Relaxed structures: R32 Ni3S2(10-11) on Ia-3 Mg3P2(110)

12 cells of Ni3S2(10-11) on 2 of Mg3P2(110), with [10-1-2] along [001]; the film is strained by +4.7% and −0.3% in the plane and −2.0% along its normal. The learned potential PET-MAD placed the film on the substrate, for up to three pairs of terminations. DFT then relaxed up to 6 Å on each side of the interface, with the rest of the substrate held and the rest of the film rigid, and the same atoms of each slab alone.

The interface (120 Mg, 108 Ni, 80 P and 72 S atoms), relaxed in r2SCAN+rVV10:
380
Lattice="6.91 9.7722 0 -13.82 9.7722 0 0 0 44.8" pbc="T T F"
P -8.829 9.979 6.798
P 1.536 9.979 6.798
Mg -9.512 12.309 6.939
Mg 0.853 12.309 6.939
Mg 0.942 4.81 6.95
P -5.197 7.393 6.954
P 5.168 7.393 6.954
P -12.032 12.253 7.025
P -1.667 12.253 7.025
Mg -2.513 14.582 6.95
P -1.514 4.699 7.177
Mg -2.938 6.688 7.211
Mg -7.536 7.98 7.238
Mg 2.829 7.98 7.238
P -4.969 14.472 7.177
Mg -6.394 16.46 7.211
Mg -0.648 2.337 7.484
Mg -11.172 9.878 7.531
Mg -0.807 9.878 7.531
Mg -4.103 12.109 7.484
P -8.456 6.114 8.851
P 1.909 6.114 8.851
Mg -4.47 8.783 8.918
Mg 5.895 8.783 8.918
Mg -5.817 5.986 8.954
Mg -7.906 10.779 8.986
Mg 2.459 10.779 8.986
Mg -9.272 15.758 8.954
P -1.925 8.296 9.084
P -5.38 18.069 9.084
Mg -2.806 3.778 9.219
P -8.758 13.287 9.159
P 1.607 13.287 9.159
Mg -6.261 13.55 9.219
Mg 2.455 3.569 9.293
Mg -0.598 6.092 9.258
Mg -1 13.341 9.293
Mg -4.053 15.864 9.258
P -1.9 1.343 9.355
P -5.355 11.115 9.355
Mg -7.944 7.316 11.036
Mg 2.421 7.316 11.036
Mg -11.202 9.653 10.981
Mg -0.837 9.653 10.981
P -5.357 7.455 11.066
P 5.008 7.455 11.066
Mg -0.607 2.58 11.222
Mg -4.062 12.352 11.222
P -1.721 4.902 11.258
Mg -2.875 7.204 11.309
P -8.642 9.781 11.261
P 1.723 9.781 11.261
P -5.176 14.675 11.258
Mg -6.33 16.976 11.309
P -11.927 12.105 11.433
P -1.561 12.105 11.433
Mg -6.081 9.868 11.521
Mg 4.284 9.868 11.521
Mg -9.31 12.246 11.466
Mg 1.055 12.246 11.466
Mg -2.85 3.682 13.222
Mg -5.855 6.284 13.224
P -11.929 8.435 13.161
P -1.564 8.435 13.161
Mg -6.305 13.454 13.222
Mg -9.31 16.056 13.224
Mg -0.605 5.996 13.277
Mg -4.06 15.768 13.277
P -1.564 1.452 13.361
Mg 2.4 3.871 13.445
P -8.474 6.338 13.361
P 1.891 6.338 13.361
P -5.019 11.225 13.361
Mg -1.055 13.643 13.445
Mg -9.399 8.79 13.498
Mg 0.966 8.79 13.498
Mg -12.854 10.755 13.5
Mg -2.489 10.755 13.5
P -5.346 3.78 13.561
P -8.801 13.552 13.561
Mg -5.944 9.771 15.201
Mg 4.421 9.771 15.201
P -1.891 5.002 15.277
Mg -2.626 7.52 15.256
P -5.346 14.774 15.277
Mg -6.081 17.292 15.256
Mg -9.536 11.928 15.422
Mg 0.829 11.928 15.422
P 1.728 2.443 15.477
Mg -0.829 2.73 15.531
P -5.183 7.329 15.477
P 5.183 7.329 15.477
P -1.728 12.215 15.477
Mg -4.284 12.502 15.531
Mg -7.739 7.138 15.698
Mg 2.626 7.138 15.698
P -8.474 9.657 15.677
P 1.891 9.657 15.677
Mg -4.421 4.887 15.752
Mg -7.876 14.659 15.752
P -1.564 1.106 17.393
P -5.019 10.878 17.393
Mg 2.489 3.903 17.454
Mg -0.966 5.868 17.455
Mg -12.765 10.787 17.508
Mg -2.4 10.787 17.508
Mg -0.966 13.675 17.454
Mg -4.421 15.641 17.455
P -1.891 8.32 17.593
P -8.801 13.206 17.593
P 1.564 13.206 17.593
P -5.346 18.092 17.593
Mg -4.51 8.374 17.73
Mg 5.855 8.374 17.73
Mg -9.76 8.662 17.677
Mg 0.605 8.662 17.677
Mg -7.515 10.977 17.731
Mg 2.85 10.977 17.731
P -8.801 6.223 17.792
P 1.564 6.223 17.792
Mg -4.284 4.79 19.433
Mg -7.739 14.562 19.433
Mg -1.055 2.413 19.487
P 1.564 2.558 19.508
Mg -4.51 12.185 19.487
P -1.891 12.331 19.508
P -1.728 4.886 19.708
Mg -7.515 7.458 19.654
Mg 2.85 7.458 19.654
P -8.638 9.772 19.708
P 1.728 9.772 19.708
P -5.183 14.658 19.708
Mg -9.76 12.087 19.763
Mg 0.605 12.087 19.763
P -5.019 7.214 19.908
Mg -2.4 7.36 19.929
P -8.474 16.986 19.908
Mg -5.855 17.132 19.929
Mg 0.829 4.982 19.984
Mg -2.626 14.755 19.984
Mg 0.557 8.509 21.642
P -8.443 13.329 21.583
P 1.891 13.317 21.635
Mg -9.752 8.572 21.715
Mg -7.518 10.883 21.729
Mg -2.419 11.104 21.677
Mg -12.737 11.195 21.688
P -1.554 1.485 21.827
P 1.925 6.329 21.778
Mg 2.852 10.861 21.759
P -5.042 11.21 21.771
Mg -6.003 5.842 21.945
P -8.503 6.321 21.858
Mg -4.561 8.746 21.921
Mg 5.891 8.79 21.899
Mg -2.481 3.903 21.966
P -12.236 8.697 22.021
Mg -5.936 13.71 21.974
Mg -9.358 15.644 21.988
P -1.942 8.607 22.074
Mg 0.652 12.235 23.544
Mg -9.495 12.444 23.649
Mg 0.983 5.035 23.695
P 1.423 9.81 23.656
Mg -2.369 14.526 23.716
Mg -2.777 6.954 23.8
Mg 2.705 7.713 23.839
P -8.751 9.915 23.78
P 1.789 2.59 23.904
P 5.214 7.407 23.937
Mg -6.069 16.839 23.914
P -5.248 7.26 23.958
Mg -4.318 12.028 24.049
P -1.811 12.012 23.988
Mg -0.727 2.372 24.117
Mg -7.783 7.584 24.096
P -1.552 4.855 24.16
Mg -11.298 9.901 24.237
P -4.931 14.559 24.157
Mg -1.051 9.579 24.342
Mg -5.849 5.531 25.72
P 1.908 6.328 25.755
Mg 2.44 10.489 25.844
P -8.603 13.427 25.795
Mg -3.046 3.72 25.892
Mg 6.043 8.984 25.851
Mg -7.79 10.955 25.885
P 4.802 11.177 25.894
P 1.415 12.811 25.855
P -1.418 15.612 25.891
P -5.34 18.222 25.948
Mg -9.302 15.883 26.045
Mg -3.901 16.124 25.954
Mg -4.632 8.535 26.077
P -5.052 10.996 26.15
Mg -11.168 13.444 26.093
P -2.16 7.844 26.332
Mg -1.186 13.071 26.256
Mg -5.995 13.585 26.344
Mg -0.524 5.907 26.357
Ni -6.193 10.033 27.75
Ni 0.801 11.845 27.841
Ni -3.078 6.45 27.89
Ni 1.291 7.089 27.918
Ni -2.257 2.204 28.04
Ni -7.26 5.786 28.004
S 1.665 9.482 27.996
Ni -3.766 10.797 28.007
S -1.835 4.513 28.082
Ni -11.721 8.859 28.105
S -2.308 9.127 28.13
S -11.07 11.036 28.118
S -2.958 12.864 28.131
Ni -8.35 13.761 28.065
S -7.609 15.987 28.128
S -6.583 7.936 28.167
S 2.239 5.136 28.329
Ni 5.04 8 28.258
S 5.707 10.077 28.28
Ni -4.212 14.612 28.283
S -3.608 16.778 28.334
Ni 1.612 3.06 28.388
S -7.173 11.926 28.365
S 1.036 13.903 28.393
Ni -4.409 8.404 28.901
Ni -0.305 9.288 28.963
Ni -3.817 4.275 29.063
Ni 0.192 5.045 29.096
Ni 3.647 9.919 29.115
Ni -5.119 12.489 29.129
Ni -0.977 13.297 29.102
Ni -9.657 15.641 29.13
Ni -8.529 7.569 29.223
Ni -13.112 10.702 29.175
Ni -9.138 11.551 29.204
Ni -5.631 16.448 29.167
S -4.011 6.438 29.927
S 0.007 7.154 29.902
Ni -2.158 7.811 29.943
S -0.539 11.296 29.981
S 3.433 11.984 30.029
Ni -1.676 3.608 30.116
Ni -6.24 6.944 30.09
S 3.901 7.896 30.146
Ni 1.784 8.514 30.057
Ni -10.923 10.111 30.149
S -4.642 10.415 30.094
Ni -2.807 11.816 30.097
S -9.268 13.628 30.123
Ni -7.465 15.012 30.133
S -1.23 15.325 30.118
S -5.815 18.471 30.135
S 0.418 2.983 30.187
S -8.767 9.564 30.154
Ni -6.825 10.862 30.173
Ni 1.276 12.646 30.158
S -5.328 14.444 30.168
Ni 2.413 4.409 30.323
Ni 5.857 9.273 30.275
Ni -3.382 15.848 30.273
Ni -3.108 6.501 32.011
Ni 0.878 7.288 32.038
Ni -2.567 2.384 32.072
Ni 1.445 3.164 32.122
S -1.892 4.629 32.105
Ni -7.134 5.661 32.071
S -6.451 7.865 32.111
Ni 4.9 8.051 32.108
S -2.424 8.665 32.072
Ni -11.769 8.893 32.1
S 1.564 9.494 32.096
Ni -7.757 9.679 32.098
Ni -3.68 10.529 32.069
S -11.085 11.132 32.127
Ni 0.315 11.347 32.06
S -7.055 11.915 32.136
S -3.008 12.746 32.109
S 1.02 13.589 32.137
Ni -8.298 13.77 32.092
Ni -4.302 14.565 32.103
S -7.634 16.012 32.127
S 2.141 5.465 32.175
S 5.602 10.322 32.16
S -3.601 16.846 32.176
Ni -3.897 4.248 33.09
Ni 0.134 5.062 33.09
Ni -8.503 7.505 33.09
Ni -4.472 8.319 33.09
Ni -0.441 9.134 33.09
Ni 3.589 9.948 33.09
Ni -13.11 10.762 33.09
Ni -9.079 11.577 33.09
Ni -5.048 12.391 33.09
Ni -1.017 13.206 33.09
Ni -9.655 15.649 33.09
Ni -5.624 16.463 33.09
S 0.458 3.026 34.034
S -4.149 6.284 34.034
S -0.118 7.098 34.034
S 3.913 7.913 34.034
S -8.755 9.541 34.034
S -4.724 10.356 34.034
S -0.694 11.17 34.034
S 3.337 11.984 34.034
S -9.331 13.613 34.034
S -5.3 14.427 34.034
S -1.269 15.242 34.034
S -5.876 18.499 34.034
Ni -1.691 3.614 34.094
Ni 2.34 4.428 34.094
Ni -6.297 6.871 34.094
Ni -2.267 7.685 34.094
Ni 1.764 8.5 34.094
Ni 5.795 9.314 34.094
Ni -10.904 10.129 34.094
Ni -6.873 10.943 34.094
Ni -2.842 11.757 34.094
Ni 1.188 12.572 34.094
Ni -7.449 15.015 34.094
Ni -3.418 15.829 34.094
Ni -2.598 2.326 35.983
Ni 1.433 3.141 35.983
Ni -7.204 5.584 35.983
Ni -3.173 6.398 35.983
Ni 0.857 7.212 35.983
Ni 4.888 8.027 35.983
Ni -11.811 8.841 35.983
Ni -7.78 9.656 35.983
Ni -3.749 10.47 35.983
Ni 0.282 11.284 35.983
Ni -8.356 13.727 35.983
Ni -4.325 14.542 35.983
S -1.859 4.597 36.063
S 2.172 5.412 36.063
S -6.465 7.855 36.063
S -2.435 8.669 36.063
S 1.596 9.483 36.063
S 5.627 10.298 36.063
S -11.072 11.112 36.063
S -7.041 11.927 36.063
S -3.01 12.741 36.063
S 1.02 13.555 36.063
S -7.617 15.998 36.063
S -3.586 16.813 36.063
Ni -3.845 4.243 37.071
Ni 0.186 5.057 37.071
Ni -8.451 7.5 37.071
Ni -4.42 8.315 37.071
Ni -0.39 9.129 37.071
Ni 3.641 9.943 37.071
Ni -13.058 10.758 37.071
Ni -9.027 11.572 37.071
Ni -4.996 12.386 37.071
Ni -0.965 13.201 37.071
Ni -9.603 15.644 37.071
Ni -5.572 16.458 37.071
Ni -1.551 3.449 37.873
Ni 2.48 4.263 37.873
Ni -6.158 6.706 37.873
Ni -2.127 7.521 37.873
Ni 1.904 8.335 37.873
Ni 5.935 9.149 37.873
Ni -10.765 9.964 37.873
Ni -6.734 10.778 37.873
Ni -2.703 11.592 37.873
Ni 1.328 12.407 37.873
Ni -7.31 14.85 37.873
Ni -3.279 15.664 37.873
S 0.587 3.074 38.038
S -4.02 6.331 38.038
S 0.011 7.145 38.038
S 4.042 7.96 38.038
S -8.627 9.588 38.038
S -4.596 10.403 38.038
S -0.565 11.217 38.038
S 3.466 12.031 38.038
S -9.203 13.66 38.038
S -5.172 14.475 38.038
S -1.141 15.289 38.038
S -5.748 18.546 38.038

The strained slab of R32 Ni3S2(10-11) alone (108 Ni and 72 S atoms), relaxed in r2SCAN+rVV10:
180
Lattice="6.91 9.7722 0 -13.82 9.7722 0 0 0 23.04" pbc="T T F"
S -1.894 4.479 6.555
S 2.137 5.293 6.556
S -6.5 7.736 6.555
S -2.47 8.551 6.555
S 1.561 9.365 6.556
S 5.592 10.179 6.555
S -11.107 10.993 6.555
S -7.076 11.808 6.555
S -3.045 12.622 6.555
S 0.986 13.437 6.555
S -7.652 15.879 6.555
S -3.621 16.694 6.555
Ni -2.413 2.298 6.712
Ni 1.618 3.112 6.713
Ni -7.02 5.555 6.712
Ni -2.989 6.37 6.712
Ni 1.042 7.184 6.713
Ni 5.073 7.998 6.712
Ni -11.626 8.812 6.713
Ni -7.596 9.627 6.712
Ni -3.565 10.441 6.713
Ni 0.466 11.256 6.713
Ni -8.171 13.699 6.712
Ni -4.14 14.513 6.713
Ni -3.902 4.19 7.538
Ni 0.129 5.004 7.539
Ni -8.509 7.447 7.539
Ni -4.478 8.261 7.538
Ni -0.447 9.076 7.539
Ni 3.584 9.89 7.539
Ni -13.115 10.704 7.539
Ni -9.085 11.519 7.538
Ni -5.053 12.333 7.539
Ni -1.023 13.147 7.539
Ni -9.66 15.591 7.538
Ni -5.63 16.405 7.539
S 0.454 2.998 8.535
S -4.153 6.256 8.535
S -0.122 7.07 8.535
S 3.909 7.884 8.535
S -8.759 9.513 8.534
S -4.729 10.327 8.535
S -0.698 11.142 8.535
S 3.333 11.956 8.535
S -9.335 13.585 8.534
S -5.305 14.399 8.535
S -1.274 15.213 8.535
S -5.881 18.471 8.535
Ni -1.676 3.629 8.613
Ni 2.355 4.443 8.613
Ni -6.283 6.887 8.613
Ni -2.252 7.701 8.613
Ni 1.779 8.515 8.613
Ni 5.81 9.329 8.613
Ni -10.889 10.144 8.613
Ni -6.859 10.958 8.613
Ni -2.828 11.773 8.613
Ni 1.203 12.587 8.613
Ni -7.435 15.029 8.613
Ni -3.404 15.844 8.613
Ni -2.583 2.345 10.51
Ni 1.448 3.16 10.51
Ni -7.19 5.603 10.51
Ni -3.159 6.417 10.51
Ni 0.872 7.231 10.51
Ni 4.903 8.046 10.51
Ni -11.796 8.86 10.51
Ni -7.766 9.675 10.51
Ni -3.735 10.489 10.51
Ni 0.296 11.303 10.51
Ni -8.341 13.746 10.51
Ni -4.311 14.561 10.51
S -1.893 4.587 10.565
S 2.138 5.401 10.565
S -6.499 7.844 10.565
S -2.469 8.659 10.565
S 1.562 9.473 10.565
S 5.593 10.287 10.565
S -11.106 11.102 10.565
S -7.075 11.916 10.565
S -3.044 12.731 10.565
S 0.987 13.545 10.565
S -7.651 15.988 10.565
S -3.62 16.802 10.565
Ni -3.917 4.216 11.522
Ni 0.114 5.03 11.522
Ni -8.524 7.473 11.522
Ni -4.493 8.288 11.522
Ni -0.462 9.102 11.522
Ni 3.569 9.916 11.522
Ni -13.13 10.731 11.522
Ni -9.1 11.545 11.522
Ni -5.069 12.359 11.522
Ni -1.038 13.174 11.522
Ni -9.675 15.617 11.522
Ni -5.645 16.431 11.522
S 0.438 2.995 12.467
Ni -1.711 3.582 12.527
Ni 2.32 4.396 12.527
S -4.169 6.252 12.467
Ni -6.318 6.839 12.527
S -0.138 7.066 12.467
Ni -2.287 7.654 12.527
S 3.893 7.881 12.467
Ni 1.744 8.468 12.527
Ni 5.775 9.282 12.527
S -8.776 9.509 12.467
Ni -10.925 10.097 12.527
S -4.745 10.324 12.467
Ni -6.894 10.911 12.527
S -0.714 11.138 12.467
Ni -2.863 11.725 12.527
S 3.317 11.953 12.467
Ni 1.168 12.54 12.527
S -9.352 13.581 12.467
S -5.321 14.396 12.467
Ni -7.47 14.983 12.527
S -1.29 15.21 12.467
Ni -3.439 15.797 12.527
S -5.897 18.467 12.467
Ni -2.618 2.295 14.416
Ni 1.413 3.109 14.416
Ni -7.225 5.552 14.416
Ni -3.194 6.366 14.416
Ni 0.837 7.181 14.416
Ni 4.868 7.995 14.416
Ni -11.831 8.809 14.416
Ni -7.801 9.624 14.416
Ni -3.77 10.438 14.416
Ni 0.261 11.252 14.416
Ni -8.376 13.695 14.416
Ni -4.346 14.51 14.416
S -1.879 4.565 14.495
S 2.152 5.38 14.495
S -6.486 7.823 14.495
S -2.455 8.637 14.495
S 1.576 9.451 14.495
S 5.607 10.266 14.495
S -11.093 11.08 14.495
S -7.062 11.895 14.495
S -3.031 12.709 14.495
S 1 13.523 14.495
S -7.638 15.966 14.495
S -3.607 16.781 14.495
Ni -3.865 4.211 15.504
Ni 0.166 5.025 15.504
Ni -8.472 7.468 15.504
Ni -4.441 8.283 15.504
Ni -0.41 9.097 15.504
Ni 3.621 9.911 15.504
Ni -13.078 10.726 15.504
Ni -9.047 11.54 15.504
Ni -5.017 12.354 15.504
Ni -0.986 13.169 15.504
Ni -9.623 15.612 15.504
Ni -5.593 16.426 15.504
Ni -1.572 3.417 16.306
Ni 2.459 4.231 16.306
Ni -6.179 6.674 16.306
Ni -2.148 7.489 16.306
Ni 1.883 8.303 16.306
Ni 5.914 9.117 16.306
Ni -10.785 9.932 16.306
Ni -6.754 10.746 16.306
Ni -2.724 11.56 16.306
Ni 1.307 12.375 16.306
Ni -7.33 14.818 16.306
Ni -3.299 15.632 16.306
S 0.566 3.042 16.471
S -4.04 6.299 16.471
S -0.01 7.113 16.471
S 4.021 7.928 16.471
S -8.647 9.556 16.471
S -4.616 10.371 16.471
S -0.585 11.185 16.471
S 3.445 12 16.471
S -9.223 13.628 16.471
S -5.192 14.443 16.471
S -1.161 15.257 16.471
S -5.768 18.514 16.471

The interface (120 Mg, 108 Ni, 80 P and 72 S atoms), relaxed in r2SCAN+rVV10:
380
Lattice="6.91 9.7722 0 -13.82 9.7722 0 0 0 44.8" pbc="T T F"
P -8.395 6.042 6.736
P 1.97 6.042 6.736
P -1.824 8.316 6.924
P -5.279 18.088 6.924
Mg -7.907 10.848 7.026
Mg 2.458 10.848 7.026
P -8.902 13.149 7.001
P 1.463 13.149 7.001
Mg -5.966 5.837 7.121
Mg -4.086 9.114 7.12
Mg 6.279 9.114 7.12
Mg -9.421 15.609 7.121
P -1.976 1.398 7.157
P -5.431 11.17 7.157
Mg -0.38 6.368 7.268
Mg -3.835 16.14 7.268
Mg 2.368 3.721 7.387
Mg -1.087 13.493 7.387
Mg -3.045 3.669 7.484
Mg -6.5 13.441 7.484
Mg -11.23 9.647 8.762
Mg -0.865 9.647 8.762
Mg -7.958 7.288 8.869
Mg 2.407 7.288 8.869
P -5.291 7.511 8.877
P 5.074 7.511 8.877
Mg -0.622 2.533 9.046
Mg -4.077 12.305 9.046
P -1.613 4.895 9.091
Mg -2.764 7.211 9.069
P -8.682 9.751 9.137
P 1.684 9.751 9.137
P -5.068 14.667 9.091
Mg -6.219 16.983 9.069
P -11.965 12.056 9.344
P -1.6 12.056 9.344
Mg -6.133 9.912 9.381
Mg 4.232 9.912 9.381
Mg -9.35 12.225 9.383
Mg 1.015 12.225 9.383
Mg -2.82 3.701 11.103
Mg -5.83 6.312 11.075
P -1.575 8.423 11.05
Mg -6.275 13.473 11.103
Mg -9.285 16.084 11.075
P -5.03 18.195 11.05
P -1.575 1.45 11.242
Mg -0.594 6.023 11.188
P -8.458 6.345 11.242
P 1.907 6.345 11.242
P -5.03 11.222 11.242
Mg -4.049 15.795 11.188
Mg 2.387 3.877 11.329
Mg -1.068 13.649 11.329
P -5.334 3.797 11.431
Mg -9.437 8.777 11.387
Mg 0.928 8.777 11.387
Mg -12.872 10.724 11.396
Mg -2.507 10.724 11.396
P -8.789 13.569 11.431
P -1.891 5.002 13.147
Mg -2.626 7.52 13.126
Mg -5.944 9.771 13.071
Mg 4.421 9.771 13.071
P -5.346 14.774 13.147
Mg -6.081 17.292 13.126
P 1.728 2.443 13.347
P -5.183 7.329 13.347
P 5.183 7.329 13.347
Mg -9.536 11.928 13.292
Mg 0.829 11.928 13.292
P -1.728 12.215 13.347
Mg -0.829 2.73 13.402
Mg -4.284 12.502 13.402
P -8.474 9.657 13.547
P 1.891 9.657 13.547
Mg -4.421 4.887 13.623
Mg -7.739 7.138 13.568
Mg 2.626 7.138 13.568
Mg -7.876 14.659 13.623
P -1.564 1.106 15.263
Mg 2.489 3.903 15.324
Mg -0.966 5.868 15.326
P -5.019 10.878 15.263
Mg -0.966 13.675 15.324
Mg -4.421 15.641 15.326
Mg -12.765 10.787 15.379
Mg -2.4 10.787 15.379
P -1.891 8.32 15.463
Mg -9.76 8.662 15.547
Mg 0.605 8.662 15.547
P -8.801 13.206 15.463
P 1.564 13.206 15.463
P -5.346 18.092 15.463
Mg -4.51 8.374 15.6
Mg 5.855 8.374 15.6
Mg -7.515 10.977 15.601
Mg 2.85 10.977 15.601
P -8.801 6.223 15.663
P 1.564 6.223 15.663
Mg -4.284 4.79 17.303
Mg -7.739 14.562 17.303
Mg -1.055 2.413 17.357
P 1.564 2.558 17.379
Mg -4.51 12.185 17.357
P -1.891 12.331 17.379
Mg -7.515 7.458 17.524
Mg 2.85 7.458 17.524
P -1.728 4.886 17.578
P -8.638 9.772 17.578
P 1.728 9.772 17.578
Mg -9.76 12.087 17.633
Mg 0.605 12.087 17.633
P -5.183 14.658 17.578
P -5.019 7.214 17.778
Mg -2.4 7.36 17.8
P -8.474 16.986 17.778
Mg -5.855 17.132 17.8
Mg 0.829 4.982 17.854
Mg -2.626 14.755 17.854
P -5.019 3.549 19.494
P -8.474 13.322 19.494
Mg -9.76 8.568 19.556
Mg 0.605 8.568 19.556
Mg -7.515 10.882 19.61
Mg 2.85 10.882 19.61
Mg -12.765 11.17 19.557
Mg -2.4 11.17 19.557
P -1.564 1.452 19.694
P -8.474 6.338 19.694
P 1.891 6.338 19.694
P -5.019 11.225 19.694
Mg -2.489 3.904 19.831
Mg -5.944 5.869 19.833
Mg -4.51 8.757 19.778
Mg 5.855 8.757 19.778
Mg -5.944 13.676 19.831
Mg -9.399 15.642 19.833
P -12.256 8.666 19.894
P -1.891 8.666 19.894
Mg 0.989 4.875 21.532
Mg -2.519 14.636 21.507
P -8.82 9.882 21.59
P 1.567 9.881 21.608
Mg -9.541 12.393 21.579
Mg 0.815 12.379 21.557
Mg -2.629 7.034 21.742
P -5.186 7.363 21.762
P -12.093 12.209 21.83
P -1.733 12.207 21.777
Mg -6.082 16.805 21.786
P -8.616 17.126 21.836
Mg -7.748 7.623 21.857
Mg 2.663 7.631 21.864
P -1.549 4.77 22.01
P -5.032 14.518 22.03
Mg -0.832 2.257 22.062
Mg -11.34 9.767 22.143
Mg -0.976 9.785 22.127
Mg -4.285 11.988 22.067
Mg -5.867 5.805 23.617
P 1.965 6.025 23.726
Mg -7.796 10.713 23.71
Mg 2.561 10.829 23.721
P -1.532 15.717 23.662
Mg -4.415 8.713 23.797
Mg -0.502 6.229 23.939
P -1.925 8.308 23.93
Mg 5.931 8.814 23.873
P -8.754 13.187 23.904
P 1.605 13.195 23.871
Mg -9.278 15.677 23.87
Mg -1.036 13.243 24
Mg -3.985 15.912 24.041
P -5.363 18.095 24.011
Mg 2.433 3.535 24.061
Mg -2.843 3.889 24.077
Mg -6.238 13.49 24.092
P -1.86 1.396 24.243
P -5.321 11.013 24.202
P -5.39 7.131 25.656
Mg -0.491 2.79 25.806
Mg -0.679 9.42 25.802
P -8.688 9.522 25.805
P -1.471 5.073 25.891
Mg -7.964 7.054 25.879
Mg 2.415 7.274 25.898
P 4.995 7.411 25.886
P 1.776 9.78 25.872
P -1.571 11.714 25.89
P -4.918 14.573 25.925
Mg -6.372 16.652 25.934
Mg -2.922 7.059 26.113
Mg -11.301 9.553 26.06
Mg -9.231 12.041 26.087
Mg -4.018 12.232 26.09
P -11.897 12.065 26.202
Mg 1.02 12.354 26.211
Mg -6.171 9.608 26.257
Mg 4.326 9.803 26.405
Ni -5.343 6.134 27.691
Ni -0.766 6.118 27.739
S -1.376 8.26 27.935
Ni -0.769 11.412 27.94
Ni -10.794 12.935 27.943
S -4.633 4.071 28.032
Ni 1.421 10.399 27.988
Ni 0.663 2.42 28.115
Ni 4.145 7.406 28.057
Ni -8.563 9.263 28.111
Ni -5.139 14.188 28.139
S -0.215 0.372 28.157
S -9.237 7.078 28.191
S -5.793 11.978 28.189
S -1.875 13.196 28.191
S 3.568 5.237 28.274
Ni -1.011 15.148 28.281
Ni -5.794 18.223 28.318
S -0.631 4.153 28.421
S -5.193 8.159 28.363
Ni -4.576 10.228 28.37
S -6.332 16.047 28.365
S -9.701 11.104 28.456
S 2.723 8.903 28.7
Ni 0.633 8.171 28.782
Ni 1.425 4.774 29.123
Ni 0.314 13.266 29.081
Ni -2.673 4.092 29.181
Ni -7.126 7.466 29.197
Ni -3.199 8.231 29.195
Ni 4.805 9.72 29.187
Ni -11.739 10.526 29.22
Ni -3.667 12.358 29.169
Ni -4.292 16.357 29.194
Ni -7.715 11.46 29.266
Ni -8.292 15.425 29.267
S 0.45 11.153 29.89
Ni -1.211 9.622 30.006
S -2.473 1.979 30.059
Ni -4.785 4.894 30.1
Ni -0.229 1.373 30.177
S 1.652 2.755 30.19
S -6.904 5.441 30.231
Ni -0.799 5.459 30.202
S -2.92 6.161 30.186
Ni 3.291 6.238 30.2
S 1.077 6.657 30.191
S 5.139 7.666 30.175
Ni -9.362 8.013 30.199
S -11.53 8.568 30.206
S -7.546 9.416 30.188
S -3.339 10.294 30.188
Ni 2.616 10.41 30.234
Ni -5.878 12.9 30.214
S -8.037 13.447 30.223
S -4.096 14.328 30.173
Ni -9.98 12.15 30.28
Ni -1.903 13.788 30.274
Ni -6.524 16.937 30.33
Ni -5.373 8.876 30.358
Ni 4.159 7.593 32.146
S -1.07 8.681 32.123
Ni -0.411 10.856 32.1
Ni 3.612 11.691 32.138
S 0.02 0.48 32.195
Ni 0.692 2.688 32.156
S -4.562 3.777 32.158
S -0.542 4.537 32.222
S 3.491 5.362 32.219
Ni -3.871 5.976 32.157
Ni 0.139 6.769 32.159
S -9.174 7.018 32.196
S -5.125 7.821 32.238
Ni -8.504 9.244 32.165
S 2.907 9.455 32.197
Ni -4.389 10.091 32.165
S -9.742 11.095 32.221
S -5.698 11.883 32.196
S -1.661 12.72 32.194
Ni -9.033 13.335 32.182
Ni -5.026 14.127 32.164
Ni -0.986 14.967 32.18
S -6.286 15.947 32.245
Ni -5.595 18.216 32.176
Ni -2.536 4.116 33.165
Ni 1.495 4.93 33.165
Ni -7.143 7.373 33.165
Ni -3.112 8.188 33.165
Ni 0.919 9.002 33.165
Ni 4.949 9.816 33.165
Ni -11.75 10.631 33.165
Ni -7.719 11.445 33.165
Ni -3.688 12.259 33.165
Ni 0.343 13.074 33.165
Ni -8.295 15.517 33.165
Ni -4.264 16.331 33.165
S -2.284 2.08 34.11
S 1.747 2.894 34.11
S -6.891 5.337 34.11
S -2.86 6.152 34.11
S 1.171 6.966 34.11
S 5.202 7.78 34.11
S -11.498 8.595 34.11
S -7.467 9.409 34.11
S -3.436 10.223 34.11
S 0.595 11.038 34.11
S -8.043 13.481 34.11
S -4.012 14.295 34.11
Ni -0.135 1.493 34.17
Ni -4.742 4.75 34.17
Ni -0.711 5.564 34.17
Ni 3.32 6.379 34.17
Ni -9.349 8.007 34.17
Ni -5.318 8.822 34.17
Ni -1.287 9.636 34.17
Ni 2.744 10.45 34.17
Ni -9.925 12.079 34.17
Ni -5.894 12.894 34.17
Ni -1.863 13.708 34.17
Ni -6.47 16.965 34.17
S 0.033 0.509 36.139
Ni 0.771 2.78 36.059
S -4.574 3.766 36.139
S -0.543 4.581 36.139
S 3.488 5.395 36.139
Ni -3.835 6.037 36.059
Ni 0.196 6.852 36.059
S -9.181 7.024 36.139
Ni 4.226 7.666 36.059
S -5.15 7.838 36.139
S -1.119 8.652 36.139
Ni -8.442 9.295 36.059
S 2.912 9.467 36.139
Ni -4.411 10.109 36.059
Ni -0.38 10.923 36.059
S -9.757 11.096 36.139
Ni 3.651 11.738 36.059
S -5.726 11.91 36.139
S -1.695 12.724 36.139
Ni -9.018 13.367 36.059
Ni -4.987 14.181 36.059
Ni -0.956 14.995 36.059
S -6.302 15.982 36.139
Ni -5.563 18.253 36.059
Ni -2.588 4.121 37.147
Ni 1.443 4.935 37.147
Ni -7.195 7.378 37.147
Ni -3.164 8.193 37.147
Ni 0.867 9.007 37.147
Ni 4.898 9.821 37.147
Ni -11.802 10.636 37.147
Ni -7.771 11.45 37.147
Ni -3.74 12.264 37.147
Ni 0.291 13.079 37.147
Ni -8.347 15.522 37.147
Ni -4.316 16.336 37.147
Ni -0.275 1.657 37.949
Ni -4.882 4.915 37.949
Ni -0.851 5.729 37.949
Ni 3.18 6.544 37.949
Ni -9.488 8.172 37.949
Ni -5.457 8.987 37.949
Ni -1.427 9.801 37.949
Ni 2.604 10.615 37.949
Ni -10.064 12.244 37.949
Ni -6.033 13.058 37.949
Ni -2.002 13.873 37.949
Ni -6.609 17.13 37.949
S -2.413 2.033 38.114
S 1.618 2.847 38.114
S -7.019 5.29 38.114
S -2.989 6.104 38.114
S 1.042 6.919 38.114
S 5.073 7.733 38.114
S -11.626 8.547 38.114
S -7.595 9.362 38.114
S -3.564 10.176 38.114
S 0.466 10.991 38.114
S -8.171 13.434 38.114
S -4.14 14.248 38.114
